Relaxed structures: Pm-3n Nb3Au(110) on Pbam Bi2Al4O9(001)

3 cells of Nb3Au(110) on 2 of Bi2Al4O9(001), with [1-10] along [100]; the film is strained by +4.6% and +3.8% in the plane and −4.5% along its normal. The learned potential PET-MAD placed the film on the substrate, for up to three pairs of terminations. DFT then relaxed up to 6 Å on each side of the interface, with the rest of the substrate held and the rest of the film rigid, and the same atoms of each slab alone.

The interface (64 Al, 24 Au, 32 Bi, 72 Nb and 144 O atoms), relaxed in r2SCAN+rVV10:
336
Lattice="7.6954 0 0 0 16.2032 0 0 0 50.4" pbc="T T F"
O 4.895 3.66 6.966
O 6.647 7.711 6.966
O 4.895 11.762 6.966
O 6.647 15.813 6.966
Bi 4.872 1.595 7.087
Bi 6.675 5.645 7.091
Bi 4.872 9.696 7.087
Bi 6.675 13.747 7.091
O 6.567 1.714 8.389
O 3.259 2.251 8.355
O 4.977 5.763 8.388
O 0.592 6.307 8.355
O 6.567 9.815 8.389
O 3.259 10.352 8.355
O 4.977 13.864 8.388
O 0.592 14.409 8.355
Al 7.449 0.026 8.529
Al 4.092 4.074 8.528
Al 7.449 8.127 8.529
Al 4.092 12.175 8.528
O 1 0.72 9.661
Al 2.677 1.298 9.749
O 2.845 4.769 9.659
Al 1.171 5.353 9.748
O 1 8.822 9.661
Al 2.677 9.399 9.749
O 2.845 12.871 9.659
Al 1.171 13.455 9.748
Al 6.632 2.748 9.856
O 5.025 3.432 9.925
Al 4.911 6.797 9.856
O 6.516 7.486 9.925
Al 6.632 10.85 9.856
O 5.025 11.534 9.925
Al 4.911 14.899 9.856
O 6.516 15.587 9.925
O 0.109 4.003 9.993
O 3.732 8.045 9.998
O 0.109 12.104 9.993
O 3.732 16.147 9.998
Al 0.004 0.007 11.186
O 2.818 2.42 11.152
Al 3.842 4.057 11.185
O 1.028 6.472 11.153
Al 0.004 8.109 11.186
O 2.818 10.522 11.152
Al 3.842 12.159 11.185
O 1.028 14.574 11.153
O 6.767 1.679 11.265
O 4.777 5.726 11.264
O 6.767 9.78 11.265
O 4.777 13.828 11.264
O 1.102 0.554 12.64
Bi 5.132 1.337 12.64
Bi 1.285 2.713 12.64
O 4.949 3.496 12.64
O 2.746 4.605 12.64
Bi 6.411 5.388 12.64
Bi 2.563 6.764 12.64
O 6.594 7.547 12.64
O 1.102 8.656 12.64
Bi 5.132 9.439 12.64
Bi 1.285 10.815 12.64
O 4.949 11.598 12.64
O 2.746 12.707 12.64
Bi 6.411 13.49 12.64
Bi 2.563 14.866 12.64
O 6.594 15.649 12.64
Al 0 0 14.117
O 6.722 1.67 14.061
O 2.874 2.381 14.061
Al 3.848 4.051 14.117
O 4.821 5.721 14.061
O 0.974 6.432 14.061
Al 0 8.102 14.117
O 6.722 9.771 14.061
O 2.874 10.482 14.061
Al 3.848 12.152 14.117
O 4.821 13.822 14.061
O 0.974 14.533 14.061
O 3.848 0 15.478
O 1.058 0.706 15.478
Al 2.703 1.313 15.478
Al 6.551 2.737 15.478
O 4.905 3.345 15.478
O 0 4.051 15.478
O 2.79 4.757 15.478
Al 1.145 5.364 15.478
Al 4.992 6.788 15.478
O 6.638 7.396 15.478
O 3.848 8.102 15.478
O 1.058 8.807 15.478
Al 2.703 9.415 15.478
Al 6.551 10.839 15.478
O 4.905 11.447 15.478
O 0 12.152 15.478
O 2.79 12.858 15.478
Al 1.145 13.466 15.478
Al 4.992 14.89 15.478
O 6.638 15.497 15.478
Al 0 0 16.839
Al 3.848 4.051 16.839
Al 0 8.102 16.839
Al 3.848 12.152 16.839
O 6.722 1.67 16.896
O 2.874 2.381 16.896
O 4.821 5.721 16.896
O 0.974 6.432 16.896
O 6.722 9.771 16.896
O 2.874 10.482 16.896
O 4.821 13.822 16.896
O 0.974 14.533 16.896
O 1.102 0.554 18.317
Bi 5.132 1.337 18.317
Bi 1.285 2.713 18.317
O 4.949 3.496 18.317
O 2.746 4.605 18.317
Bi 6.411 5.388 18.317
Bi 2.563 6.764 18.317
O 6.594 7.547 18.317
O 1.102 8.656 18.317
Bi 5.132 9.439 18.317
Bi 1.285 10.815 18.317
O 4.949 11.598 18.317
O 2.746 12.707 18.317
Bi 6.411 13.49 18.317
Bi 2.563 14.866 18.317
O 6.594 15.649 18.317
O 6.722 1.67 19.738
O 2.874 2.381 19.738
O 4.821 5.721 19.738
O 0.974 6.432 19.738
O 6.722 9.771 19.738
O 2.874 10.482 19.738
O 4.821 13.822 19.738
O 0.974 14.533 19.738
Al 0 0 19.794
Al 3.848 4.051 19.794
Al 0 8.102 19.794
Al 3.848 12.152 19.794
O 3.848 0 21.155
O 1.058 0.706 21.155
Al 2.703 1.313 21.155
Al 6.551 2.737 21.155
O 4.905 3.345 21.155
O 0 4.051 21.155
O 2.79 4.757 21.155
Al 1.145 5.364 21.155
Al 4.992 6.788 21.155
O 6.638 7.396 21.155
O 3.848 8.102 21.155
O 1.058 8.807 21.155
Al 2.703 9.415 21.155
Al 6.551 10.839 21.155
O 4.905 11.447 21.155
O 0 12.152 21.155
O 2.79 12.858 21.155
Al 1.145 13.466 21.155
Al 4.992 14.89 21.155
O 6.638 15.497 21.155
Al 0 0 22.516
Al 3.848 4.051 22.516
Al 0 8.102 22.516
Al 3.848 12.152 22.516
O 6.722 1.67 22.572
O 2.874 2.381 22.572
O 4.821 5.721 22.572
O 0.974 6.432 22.572
O 6.722 9.771 22.572
O 2.874 10.482 22.572
O 4.821 13.822 22.572
O 0.974 14.533 22.572
Bi 5.069 1.323 23.925
Bi 6.489 13.431 23.889
O 6.542 15.623 23.923
O 1.066 0.566 23.981
Bi 1.226 2.73 23.96
O 4.911 3.526 24.022
Bi 2.539 6.794 24.023
O 6.619 7.539 24.037
O 1.114 8.638 23.985
Bi 5.122 9.412 23.972
Bi 1.315 10.828 24.042
O 4.996 11.559 23.952
O 2.77 12.702 24.012
Bi 2.579 14.864 23.997
O 2.724 4.639 24.054
Bi 6.363 5.391 24.102
Al 7.586 16.189 25.339
O 6.592 1.589 25.428
O 2.797 2.347 25.397
Al 0.049 8.126 25.447
O 2.994 10.504 25.394
Al 3.944 12.136 25.429
O 4.976 13.68 25.375
O 0.924 14.516 25.366
Al 3.783 4.087 25.471
O 6.638 9.706 25.474
O 1.042 6.458 25.589
O 4.873 5.77 25.733
O 7.644 3.932 26.145
O 0.125 12.007 26.204
O 3.718 15.906 26.262
Al 2.676 1.03 26.613
O 0.991 0.549 26.721
Al 6.467 2.783 26.733
O 4.833 3.334 26.726
O 1.179 8.977 26.686
Al 1.153 13.308 26.68
O 6.486 15.55 26.737
Al 0.99 5.154 26.837
Al 6.593 10.932 26.775
O 2.874 12.954 26.776
Al 4.938 14.758 26.764
O 3.962 8.193 26.941
Al 2.854 9.52 26.868
O 4.954 11.496 26.898
O 2.658 4.522 27.006
O 6.802 7.566 26.953
Al 5.156 6.964 27.145
Al 0.124 15.651 27.826
Al 3.643 3.356 27.993
Al 0.084 8.608 28.012
Al 3.81 12.259 28.148
O 2.995 1.751 28.159
O 2.886 10.682 28.227
O 0.678 14.064 28.167
O 5.028 13.781 28.294
O 7.017 10.194 28.415
O 6.388 2.492 28.53
O 0.263 5.247 28.487
Bi 0.884 2.641 29.046
O 5.548 6.678 29.025
O 0.24 0.437 29.249
O 1.053 8.084 29.315
O 3.998 3.659 29.671
Bi 2.505 15.133 29.804
Bi 2.491 6.311 29.891
O 3.444 12.947 29.968
Nb 6.954 5.527 30.138
Bi 2.55 9.752 30.198
Nb 5.476 13.478 30.245
Nb 6.992 11.01 30.336
Nb 5.673 3.03 30.39
Nb 5.099 7.987 30.583
Nb 7.037 16.081 30.897
Au 0.138 8.169 31.504
Au 4.361 0.013 31.579
Au 4.656 10.846 31.62
Au 0.351 13.475 31.556
Au 0.571 2.816 31.675
Au 4.402 5.311 31.809
Nb 3.416 13.399 32.216
Nb 3.434 2.67 32.323
Nb 1.239 5.507 32.382
Nb 3.32 7.96 32.401
Nb 1.156 10.827 32.374
Nb 1.442 16.104 32.439
Nb 6.252 1.395 33.232
Nb 6.255 6.747 33.224
Nb 6.313 4.046 33.312
Nb 6.293 9.478 33.382
Nb 6.337 12.171 33.374
Nb 6.211 14.878 33.363
Nb 1.453 8.099 34.134
Nb 3.268 10.84 34.127
Nb 1.572 13.49 34.133
Nb 3.326 0.073 34.21
Nb 1.605 2.715 34.189
Nb 3.208 5.324 34.261
Au 4.377 2.715 35.04
Au 4.295 8.087 35.043
Au 4.287 13.471 35.018
Au 0.482 0.023 35.05
Au 0.445 5.426 35.093
Au 0.512 10.808 35.113
Nb 7.184 2.702 35.905
Nb 5.32 5.394 35.901
Nb 7.184 8.104 35.905
Nb 5.32 10.795 35.901
Nb 7.184 13.505 35.905
Nb 5.32 16.196 35.901
Nb 2.396 1.354 36.825
Nb 2.4 4.055 36.824
Nb 2.396 6.755 36.825
Nb 2.4 9.456 36.824
Nb 2.396 12.156 36.825
Nb 2.4 14.857 36.824
Nb 5.312 2.699 37.737
Nb 7.184 5.397 37.741
Nb 5.312 8.1 37.737
Nb 7.184 10.798 37.741
Nb 5.312 13.501 37.737
Nb 7.184 16.199 37.741
Au 0.474 2.697 38.582
Au 4.328 5.399 38.576
Au 0.474 8.098 38.582
Au 4.328 10.8 38.576
Au 0.474 13.499 38.582
Au 4.328 16.201 38.576
Nb 3.391 2.7 39.47
Nb 1.422 5.399 39.463
Nb 3.391 8.101 39.47
Nb 1.422 10.8 39.463
Nb 3.391 13.502 39.47
Nb 1.422 16.201 39.463
Nb 6.245 1.351 40.335
Nb 6.242 4.05 40.332
Nb 6.245 6.752 40.335
Nb 6.242 9.451 40.332
Nb 6.245 12.153 40.335
Nb 6.242 14.852 40.332
Nb 1.437 2.696 41.233
Nb 3.369 5.396 41.236
Nb 1.437 8.097 41.233
Nb 3.369 10.797 41.236
Nb 1.437 13.498 41.233
Nb 3.369 16.198 41.236
Au 0.371 5.396 42.238
Au 0.371 10.797 42.238
Au 0.371 16.198 42.238
Au 4.435 2.695 42.255
Au 4.435 8.096 42.255
Au 4.435 13.497 42.255
Nb 5.322 0.007 42.791
Nb 7.178 2.709 42.79
Nb 5.322 5.408 42.791
Nb 7.178 8.11 42.79
Nb 5.322 10.809 42.791
Nb 7.178 13.511 42.79
Nb 2.386 1.36 43.521
Nb 2.404 4.058 43.52
Nb 2.386 6.761 43.521
Nb 2.404 9.459 43.52
Nb 2.386 12.162 43.521
Nb 2.404 14.86 43.52

The strained slab of Pm-3n Nb3Au(110) alone (24 Au and 72 Nb atoms), relaxed in r2SCAN+rVV10:
96
Lattice="7.6954 0 0 0 16.2032 0 0 0 25.92" pbc="T T F"
Nb 6.991 0.111 6.733
Nb 5.4 2.889 6.74
Nb 7 5.561 6.735
Nb 5.402 8.249 6.746
Nb 6.982 11.004 6.746
Nb 5.384 13.694 6.726
Au 4.167 0.186 7.296
Au 0.522 2.859 7.296
Au 4.166 5.572 7.298
Au 0.525 8.278 7.296
Au 4.166 10.973 7.295
Au 0.526 13.668 7.296
Nb 1.387 0.169 8.106
Nb 3.3 2.88 8.105
Nb 1.384 5.57 8.111
Nb 3.297 8.27 8.11
Nb 1.395 10.974 8.11
Nb 3.306 13.681 8.11
Nb 6.188 1.524 8.991
Nb 6.191 4.22 9.001
Nb 6.189 6.924 8.999
Nb 6.191 9.624 8.992
Nb 6.199 12.325 8.997
Nb 6.196 15.029 9.002
Nb 3.185 0.167 9.948
Nb 1.505 2.872 9.949
Nb 3.185 5.572 9.947
Nb 1.502 8.276 9.95
Nb 3.188 10.976 9.95
Nb 1.506 13.678 9.944
Au 0.377 0.178 10.788
Au 4.311 2.87 10.787
Au 0.38 5.576 10.791
Au 4.31 8.273 10.79
Au 0.379 10.976 10.789
Au 4.312 13.673 10.791
Nb 5.263 0.168 11.643
Nb 7.127 2.877 11.648
Nb 5.263 5.569 11.643
Nb 7.127 8.278 11.648
Nb 5.263 10.97 11.643
Nb 7.127 13.679 11.648
Nb 2.338 1.528 12.567
Nb 2.342 4.229 12.566
Nb 2.338 6.93 12.567
Nb 2.342 9.63 12.566
Nb 2.338 12.331 12.567
Nb 2.342 15.031 12.566
Nb 7.127 0.171 13.484
Nb 5.255 2.874 13.48
Nb 7.127 5.572 13.484
Nb 5.255 8.275 13.48
Nb 7.127 10.973 13.484
Nb 5.255 13.676 13.48
Au 4.271 0.173 14.319
Au 0.417 2.872 14.325
Au 4.271 5.574 14.319
Au 0.417 8.273 14.325
Au 4.271 10.975 14.319
Au 0.417 13.674 14.325
Nb 1.365 0.173 15.205
Nb 3.334 2.875 15.212
Nb 1.365 5.574 15.205
Nb 3.334 8.276 15.212
Nb 1.365 10.975 15.205
Nb 3.334 13.677 15.212
Nb 6.188 1.526 16.078
Nb 6.185 4.225 16.074
Nb 6.188 6.927 16.078
Nb 6.185 9.626 16.074
Nb 6.188 12.328 16.078
Nb 6.185 15.027 16.074
Nb 3.311 0.17 16.978
Nb 1.38 2.871 16.975
Nb 3.311 5.571 16.978
Nb 1.38 8.272 16.975
Nb 3.311 10.972 16.978
Nb 1.38 13.673 16.975
Au 0.314 0.17 17.98
Au 4.378 2.87 17.997
Au 0.314 5.571 17.98
Au 4.378 8.271 17.997
Au 0.314 10.972 17.98
Au 4.378 13.672 17.997
Nb 5.265 0.181 18.533
Nb 7.121 2.884 18.532
Nb 5.265 5.582 18.533
Nb 7.121 8.285 18.532
Nb 5.265 10.983 18.533
Nb 7.121 13.686 18.532
Nb 2.329 1.534 19.263
Nb 2.347 4.233 19.262
Nb 2.329 6.936 19.263
Nb 2.347 9.634 19.262
Nb 2.329 12.337 19.263
Nb 2.347 15.035 19.262
